Relaxed structures from a DFT study of RuO(dmpd) adsorbed on Ru(10-15)

They can include metastable forms and reference structures, such as a clean host or a free molecule. Learned potentials proposed many of the starting structures, and made any amorphous part.

A slab (C7H11ORu81), relaxed in rev-vdW-DF2 with the first 40 atoms held:
100
Lattice="12.5651 0 0 -1.1695 10.7792 0 0 0 25" pbc="T T F"
Ru 6.883 0.747 6
Ru 6.591 3.442 6
Ru 6.299 6.136 6
Ru 6.006 8.831 6
Ru 0.308 0.034 6.134
Ru 0.016 2.728 6.134
Ru -0.276 5.423 6.134
Ru -0.569 8.118 6.134
Ru 4.544 1.856 6.803
Ru 4.252 4.551 6.803
Ru 3.96 7.246 6.803
Ru 3.667 9.941 6.803
Ru 10.535 1.143 6.937
Ru 10.242 3.838 6.937
Ru 9.95 6.533 6.937
Ru 9.657 9.227 6.937
Ru 2.498 0.271 7.607
Ru 2.205 2.966 7.607
Ru 1.913 5.661 7.607
Ru 1.621 8.355 7.607
Ru 8.196 2.252 7.741
Ru 7.903 4.947 7.741
Ru 7.611 7.642 7.741
Ru 7.318 10.337 7.741
Ru 0.159 1.381 8.411
Ru -0.134 4.075 8.411
Ru -0.426 6.77 8.411
Ru -0.718 9.465 8.411
Ru 6.149 0.667 8.544
Ru 5.857 3.362 8.544
Ru 5.564 6.057 8.544
Ru 5.272 8.752 8.544
Ru 10.385 2.49 9.214
Ru 10.092 5.185 9.214
Ru 9.8 7.88 9.214
Ru 9.508 10.574 9.214
Ru 3.81 1.777 9.348
Ru 3.518 4.471 9.348
Ru 3.225 7.166 9.348
Ru 2.933 9.861 9.348
Ru 8.348 0.904 10.02
Ru 8.057 3.602 10.015
Ru 7.763 6.291 10.016
Ru 7.474 8.989 10.013
Ru 1.756 0.193 10.124
Ru 1.466 2.901 10.1
Ru 1.18 5.583 10.117
Ru 0.885 8.271 10.098
Ru 5.986 2.021 10.822
Ru 5.714 4.709 10.792
Ru 5.426 7.408 10.79
Ru 5.116 10.089 10.82
Ru 11.676 4 10.944
Ru 11.379 6.686 10.933
Ru 11.109 9.368 10.94
Ru 11.972 1.282 10.957
Ru 3.978 0.433 11.541
Ru 3.636 3.128 11.638
Ru 3.342 5.815 11.647
Ru 3.051 8.509 11.645
Ru 9.613 2.403 11.747
Ru 9.34 5.105 11.741
Ru 9.051 7.796 11.725
Ru 8.744 10.492 11.743
Ru 1.283 4.229 12.322
Ru 0.979 6.939 12.33
Ru 1.562 1.648 12.351
Ru 0.745 9.528 12.387
Ru 7.599 0.824 12.463
Ru 7.25 3.506 12.488
Ru 6.955 6.206 12.479
Ru 6.671 8.91 12.484
Ru 11.894 2.679 13.095
Ru 11.611 5.364 13.083
Ru 11.331 8.046 13.133
Ru 5.026 4.616 13.222
Ru 4.735 7.339 13.219
Ru 11.068 10.765 13.197
Ru 5.222 1.978 13.309
Ru 4.39 9.94 13.312
Ru 2.887 0.288 14
O 4.828 0.499 14.573
C 10.716 9.217 15
H 9.829 8.582 15.14
H 8.278 10.368 15.084
C 0.042 0.885 15.218
C 10.424 10.628 15.216
H 9.959 1.276 15.326
H 12.153 1.888 15.375
H 1.666 3.057 15.426
H -0.94 8.803 15.462
C 10.183 0.231 15.591
C 1.466 0.901 15.64
H 0.677 9.533 15.992
C 1.082 10.544 15.989
C 1.925 2.258 16.138
H 3.011 2.283 16.304
H 10.05 0.113 16.682
H 1.918 10.701 16.675
H 1.426 2.485 17.098

A slab (C7H11ORu81), relaxed in rev-vdW-DF2 with the first 40 atoms held:
100
Lattice="12.5651 0 0 -1.1695 10.7792 0 0 0 25" pbc="T T F"
Ru 6.883 0.747 6
Ru 6.591 3.442 6
Ru 6.299 6.136 6
Ru 6.006 8.831 6
Ru 0.308 0.034 6.134
Ru 0.016 2.728 6.134
Ru -0.276 5.423 6.134
Ru -0.569 8.118 6.134
Ru 4.544 1.856 6.803
Ru 4.252 4.551 6.803
Ru 3.96 7.246 6.803
Ru 3.667 9.941 6.803
Ru 10.535 1.143 6.937
Ru 10.242 3.838 6.937
Ru 9.95 6.533 6.937
Ru 9.657 9.227 6.937
Ru 2.498 0.271 7.607
Ru 2.205 2.966 7.607
Ru 1.913 5.661 7.607
Ru 1.621 8.355 7.607
Ru 8.196 2.252 7.741
Ru 7.903 4.947 7.741
Ru 7.611 7.642 7.741
Ru 7.318 10.337 7.741
Ru 0.159 1.381 8.411
Ru -0.134 4.075 8.411
Ru -0.426 6.77 8.411
Ru -0.718 9.465 8.411
Ru 6.149 0.667 8.544
Ru 5.857 3.362 8.544
Ru 5.564 6.057 8.544
Ru 5.272 8.752 8.544
Ru 10.385 2.49 9.214
Ru 10.092 5.185 9.214
Ru 9.8 7.88 9.214
Ru 9.508 10.574 9.214
Ru 3.81 1.777 9.348
Ru 3.518 4.471 9.348
Ru 3.225 7.166 9.348
Ru 2.933 9.861 9.348
Ru 8.348 0.904 10.02
Ru 8.057 3.602 10.015
Ru 7.763 6.291 10.016
Ru 7.474 8.989 10.013
Ru 1.756 0.194 10.124
Ru 1.466 2.901 10.099
Ru 1.18 5.583 10.117
Ru 0.885 8.271 10.099
Ru 5.985 2.021 10.822
Ru 5.714 4.709 10.792
Ru 5.426 7.408 10.791
Ru 5.116 10.089 10.82
Ru 11.676 4 10.945
Ru 11.379 6.686 10.934
Ru 11.109 9.369 10.94
Ru 11.972 1.283 10.957
Ru 3.977 0.433 11.542
Ru 3.636 3.128 11.638
Ru 3.342 5.816 11.648
Ru 3.051 8.509 11.645
Ru 9.613 2.403 11.746
Ru 9.34 5.105 11.741
Ru 9.051 7.796 11.725
Ru 8.744 10.492 11.743
Ru 1.562 1.648 12.35
Ru 1.283 4.229 12.322
Ru 0.978 6.94 12.33
Ru 0.745 9.53 12.387
Ru 7.598 0.825 12.463
Ru 7.249 3.506 12.488
Ru 6.955 6.206 12.479
Ru 6.671 8.911 12.484
Ru 11.894 2.679 13.096
Ru 11.611 5.365 13.083
Ru 11.33 8.046 13.133
Ru 5.026 4.616 13.222
Ru 4.735 7.339 13.22
Ru 11.069 10.766 13.197
Ru 5.221 1.979 13.309
Ru 4.389 9.941 13.312
Ru 2.885 0.292 14.001
O 4.827 0.499 14.573
C 10.728 9.233 15.003
H 9.845 8.592 15.147
H 8.282 10.367 15.09
C 0.038 0.907 15.21
C 10.427 10.642 15.216
H 9.953 1.28 15.322
H 12.142 1.908 15.363
H 1.654 3.088 15.388
H -0.923 8.826 15.459
C 10.184 0.238 15.593
C 1.462 0.933 15.631
H 0.675 9.573 16.024
C 1.08 10.584 15.999
C 1.917 2.299 16.111
H 3.003 2.33 16.274
H 10.054 0.125 16.684
H 1.916 10.755 16.684
H 1.418 2.536 17.069

A slab (C7H11ORu81), relaxed in rev-vdW-DF2 with the first 40 atoms held:
100
Lattice="12.5651 0 0 -1.1695 10.7792 0 0 0 25" pbc="T T F"
Ru 6.883 0.747 6
Ru 6.591 3.442 6
Ru 6.299 6.136 6
Ru 6.006 8.831 6
Ru 0.308 0.034 6.134
Ru 0.016 2.728 6.134
Ru -0.276 5.423 6.134
Ru -0.569 8.118 6.134
Ru 4.544 1.856 6.803
Ru 4.252 4.551 6.803
Ru 3.96 7.246 6.803
Ru 3.667 9.941 6.803
Ru 10.535 1.143 6.937
Ru 10.242 3.838 6.937
Ru 9.95 6.533 6.937
Ru 9.657 9.227 6.937
Ru 2.498 0.271 7.607
Ru 2.205 2.966 7.607
Ru 1.913 5.661 7.607
Ru 1.621 8.355 7.607
Ru 8.196 2.252 7.741
Ru 7.903 4.947 7.741
Ru 7.611 7.642 7.741
Ru 7.318 10.337 7.741
Ru 0.159 1.381 8.411
Ru -0.134 4.075 8.411
Ru -0.426 6.77 8.411
Ru -0.718 9.465 8.411
Ru 6.149 0.667 8.544
Ru 5.857 3.362 8.544
Ru 5.564 6.057 8.544
Ru 5.272 8.752 8.544
Ru 10.385 2.49 9.214
Ru 10.092 5.185 9.214
Ru 9.8 7.88 9.214
Ru 9.508 10.574 9.214
Ru 3.81 1.777 9.348
Ru 3.518 4.471 9.348
Ru 3.225 7.166 9.348
Ru 2.933 9.861 9.348
Ru 8.348 0.903 10.02
Ru 8.054 3.603 10.011
Ru 7.763 6.295 10.015
Ru 7.474 8.992 10.015
Ru 1.759 0.194 10.123
Ru 1.468 2.893 10.102
Ru 1.18 5.58 10.116
Ru 0.886 8.266 10.097
Ru 5.989 2.018 10.823
Ru 5.714 4.707 10.79
Ru 5.426 7.409 10.79
Ru 5.116 10.091 10.823
Ru 11.983 1.28 10.932
Ru 11.681 3.999 10.937
Ru 11.379 6.686 10.938
Ru 11.104 9.388 10.938
Ru 3.961 0.436 11.567
Ru 3.636 3.125 11.638
Ru 3.338 5.817 11.65
Ru 3.047 8.503 11.64
Ru 9.613 2.404 11.737
Ru 9.338 5.099 11.739
Ru 9.051 7.8 11.735
Ru 8.76 10.492 11.756
Ru 1.284 4.224 12.32
Ru 0.983 6.934 12.323
Ru 0.722 9.551 12.344
Ru 1.581 1.619 12.356
Ru 7.605 0.822 12.465
Ru 7.257 3.507 12.485
Ru 6.955 6.205 12.478
Ru 6.679 8.908 12.483
Ru 11.872 2.661 13.086
Ru 11.608 5.365 13.082
Ru 11.297 8.027 13.082
Ru 5.029 4.619 13.222
Ru 4.735 7.346 13.219
Ru 11.105 10.722 13.2
Ru 5.255 1.999 13.312
Ru 4.389 9.941 13.308
Ru 2.98 0.304 14.066
O 4.956 0.52 14.582
H 12.105 2.905 15.029
C 0.015 0.74 15.316
H 10.651 1.779 15.287
H 0.653 8.983 15.326
C 10.763 10.243 15.284
C 11.708 1.954 15.534
H 9.685 10.223 15.471
C 1.443 1.006 15.591
H 11.291 9.355 15.643
C 1.47 9.618 15.667
H 1.616 2.07 15.796
H 2.359 9.071 15.993
C 2.461 0.16 16.16
H 11.759 2.293 16.586
H 3.592 1.825 16.962
H 4.396 0.242 17.123
C 3.425 0.754 17.153
H 3.012 0.653 18.171

A slab (C7H11ORu81), relaxed in rev-vdW-DF2 with the first 40 atoms held:
100
Lattice="12.5651 0 0 -1.1695 10.7792 0 0 0 25" pbc="T T F"
Ru 6.883 0.747 6
Ru 6.591 3.442 6
Ru 6.299 6.136 6
Ru 6.006 8.831 6
Ru 0.308 0.034 6.134
Ru 0.016 2.728 6.134
Ru -0.276 5.423 6.134
Ru -0.569 8.118 6.134
Ru 4.544 1.856 6.803
Ru 4.252 4.551 6.803
Ru 3.96 7.246 6.803
Ru 3.667 9.941 6.803
Ru 10.535 1.143 6.937
Ru 10.242 3.838 6.937
Ru 9.95 6.533 6.937
Ru 9.657 9.227 6.937
Ru 2.498 0.271 7.607
Ru 2.205 2.966 7.607
Ru 1.913 5.661 7.607
Ru 1.621 8.355 7.607
Ru 8.196 2.252 7.741
Ru 7.903 4.947 7.741
Ru 7.611 7.642 7.741
Ru 7.318 10.337 7.741
Ru 0.159 1.381 8.411
Ru -0.134 4.075 8.411
Ru -0.426 6.77 8.411
Ru -0.718 9.465 8.411
Ru 6.149 0.667 8.544
Ru 5.857 3.362 8.544
Ru 5.564 6.057 8.544
Ru 5.272 8.752 8.544
Ru 10.385 2.49 9.214
Ru 10.092 5.185 9.214
Ru 9.8 7.88 9.214
Ru 9.508 10.574 9.214
Ru 3.81 1.777 9.348
Ru 3.518 4.471 9.348
Ru 3.225 7.166 9.348
Ru 2.933 9.861 9.348
Ru 8.339 0.914 10.007
Ru 8.057 3.6 10.005
Ru 7.752 6.28 10.01
Ru 7.455 8.987 10.028
Ru 1.764 0.193 10.129
Ru 1.477 2.888 10.118
Ru 1.184 5.579 10.117
Ru 0.884 8.274 10.128
Ru 5.996 2.017 10.79
Ru 5.707 4.707 10.792
Ru 5.423 7.4 10.774
Ru 5.119 10.096 10.777
Ru 11.973 1.304 10.932
Ru 11.672 3.994 10.944
Ru 11.387 6.685 10.931
Ru 11.108 9.384 10.935
Ru 3.339 5.827 11.647
Ru 3.038 8.521 11.627
Ru 3.928 0.408 11.661
Ru 9.627 2.402 11.733
Ru 3.625 3.117 11.66
Ru 9.332 5.104 11.736
Ru 9.054 7.725 11.726
Ru 8.746 10.561 11.726
Ru 1.589 1.554 12.33
Ru 1.269 4.227 12.333
Ru 1.006 6.909 12.327
Ru 0.73 9.623 12.323
Ru 7.546 0.849 12.457
Ru 7.256 3.516 12.469
Ru 6.973 6.178 12.47
Ru 6.661 8.901 12.521
Ru 11.902 2.643 13.089
Ru 11.61 5.364 13.09
Ru 5.309 1.953 13.221
Ru 5.011 4.606 13.22
Ru 11.203 8.093 13.169
Ru 10.923 10.671 13.162
Ru 4.694 7.295 13.28
Ru 4.451 10.009 13.291
Ru 8.977 9.167 13.787
O 10.806 9.35 14.724
H 8.761 1.131 15.223
C 5.199 7.046 15.373
C 4.532 8.314 15.378
H 2.519 9.179 15.438
C 5.16 9.641 15.395
H 6.272 6.966 15.522
H 2.552 7.405 15.469
C 6.529 10.036 15.522
C 7.708 9.218 15.575
H 7.045 1.338 15.651
C 7.935 0.718 15.824
H 4.637 6.209 15.806
H 7.582 8.148 15.762
C 3.075 8.308 15.816
H 4.478 10.425 15.761
H 8.496 9.664 16.202
H 8.229 0.814 16.885
H 3.029 8.324 16.92

A slab (C7H11ORu81), relaxed in rev-vdW-DF2 with the first 40 atoms held:
100
Lattice="12.5651 0 0 -1.1695 10.7792 0 0 0 25" pbc="T T F"
Ru 6.883 0.747 6
Ru 6.591 3.442 6
Ru 6.299 6.136 6
Ru 6.006 8.831 6
Ru 0.308 0.034 6.134
Ru 0.016 2.728 6.134
Ru -0.276 5.423 6.134
Ru -0.569 8.118 6.134
Ru 4.544 1.856 6.803
Ru 4.252 4.551 6.803
Ru 3.96 7.246 6.803
Ru 3.667 9.941 6.803
Ru 10.535 1.143 6.937
Ru 10.242 3.838 6.937
Ru 9.95 6.533 6.937
Ru 9.657 9.227 6.937
Ru 2.498 0.271 7.607
Ru 2.205 2.966 7.607
Ru 1.913 5.661 7.607
Ru 1.621 8.355 7.607
Ru 8.196 2.252 7.741
Ru 7.903 4.947 7.741
Ru 7.611 7.642 7.741
Ru 7.318 10.337 7.741
Ru 0.159 1.381 8.411
Ru -0.134 4.075 8.411
Ru -0.426 6.77 8.411
Ru -0.718 9.465 8.411
Ru 6.149 0.667 8.544
Ru 5.857 3.362 8.544
Ru 5.564 6.057 8.544
Ru 5.272 8.752 8.544
Ru 10.385 2.49 9.214
Ru 10.092 5.185 9.214
Ru 9.8 7.88 9.214
Ru 9.508 10.574 9.214
Ru 3.81 1.777 9.348
Ru 3.518 4.471 9.348
Ru 3.225 7.166 9.348
Ru 2.933 9.861 9.348
Ru 8.342 0.9 10.005
Ru 8.041 3.594 10.016
Ru 7.755 6.295 10.009
Ru 7.472 8.992 10.007
Ru 1.77 0.19 10.118
Ru 1.469 2.888 10.127
Ru 1.182 5.581 10.13
Ru 0.891 8.282 10.111
Ru 6.005 2.028 10.813
Ru 5.718 4.698 10.814
Ru 5.416 7.412 10.795
Ru 5.129 10.097 10.797
Ru 11.691 3.994 10.938
Ru 11.39 6.684 10.92
Ru 11.985 1.304 10.955
Ru 11.095 9.377 10.957
Ru 3.923 0.43 11.644
Ru 3.616 3.126 11.646
Ru 3.039 8.508 11.639
Ru 9.663 2.333 11.713
Ru 9.348 5.166 11.701
Ru 3.335 5.814 11.653
Ru 9.051 7.786 11.715
Ru 8.75 10.498 11.736
Ru 1.609 1.51 12.328
Ru 1.28 4.238 12.334
Ru 1.023 6.946 12.312
Ru 0.721 9.636 12.318
Ru 7.536 0.791 12.474
Ru 6.935 6.25 12.474
Ru 6.677 8.912 12.474
Ru 7.214 3.518 12.594
Ru 11.469 5.368 13.143
Ru 11.037 10.738 13.101
Ru 11.864 2.652 13.15
Ru 4.719 7.339 13.226
Ru 11.345 8.028 13.153
Ru 4.426 10.021 13.225
Ru 5.26 1.902 13.251
Ru 4.962 4.667 13.253
Ru 9.496 3.759 13.807
O 7.738 3.733 14.504
H 12.183 2.958 15.041
H 8.757 6.394 15.024
H 9.135 8.128 15.066
C 11.05 3.023 15.248
C 11.397 5.495 15.299
C 10.881 6.858 15.264
C -0.799 7.987 15.279
C 9.412 7.149 15.482
H 0.265 7.817 15.472
H -0.102 5.421 15.573
C 10.582 4.303 15.693
H 11.375 8.912 15.719
H 10.691 2.134 15.777
H 9.204 7.178 16.567
H 8.827 5.034 16.789
C 9.662 4.333 16.896
H 9.233 3.339 17.078
H 10.243 4.635 17.785
